Computed properties of CsRb3RhO4 (Cm)

This crystal was modelled from Cs4RhO4 (C2/m; itself a constructed crystal) by replacing 75% of the Cs by Rb in an ordered pattern.

Method
Structure relaxed by HSE06 in the program VASP. Relaxed separately: r2SCAN (VASP) and the machine-learned potential MACE-MPA-0.

Computing times, on virtual CPUs of a shared Intel Xeon server
Method | k-points | One run
HSE06 (VASP) | 2×2×2 | 5.3 min on 8 CPUs
r2SCAN (VASP) | 5×5×4 | 4.8 min on 4 CPUs
M06-SX (VASP) | 3×3×2 | 5.4 min on 16 CPUs
MACE-MPA-0 | n/a | under 1 s on 1 CPU
One run is the wall time to compute the 9-atom cell from scratch, at fixed geometry with those k-points, plus any analysis of its bands, orbitals and charges, which differs between methods. Semilocal runs correct the energies, forces and stresses of HSE06 (VASP) for a coarse k-mesh, and a single run's time leaves them out.

The HSE06 k-mesh is coarse, which can put its gap about 0.1 eV off. The spins were started parallel, and another order may lie lower.

Structure
The crystal is monoclinic (Cm). Its primitive cell in extended XYZ format, in Å:
9
Lattice="4.8947 -3.2846 0.0173 4.8947 3.2846 0.0173 -1.9802 0 6.3208" pbc="T T T"
O 5.51 -1.95 1.216
O 2.233 1.936 5.175
O 2.233 -1.936 5.175
O 5.51 1.95 1.216
Rh 9.774 0 0.038
Rb 0.797 0 3.672
Rb 3.424 0 0.837
Rb 4.368 0 5.487
Cs 7.177 0 2.64

Properties
Band gap (eV): HSE06 gives 2.50, r2SCAN gives 1.12
Formation energy (eV/atom): HSE06 gives −1.135, r2SCAN gives −1.311, MACE-MPA-0 gives −1.208
Spin moment per atom (μB): HSE06 gives 0.33, r2SCAN gives 0.33
Volume per atom (Å³): HSE06 gives 22.61, r2SCAN gives 22.19, MACE-MPA-0 gives 23.27

In HSE06 the conduction edge is mainly Rh d and O p. PBEsol in the program VASP disagrees on the band gap, giving 0.45 eV. PBEsol+DMFT in the program w2dynamics has no result, as its self-consistent loop didn't settle.

Stability
At 0 K, MACE-MPA-0 finds no imaginary vibration in a supercell of 72 atoms. Its HSE06 energy of mixing from Cs4RhO4 and Rb4RhO4 in the C2/m structure is +5 meV/atom.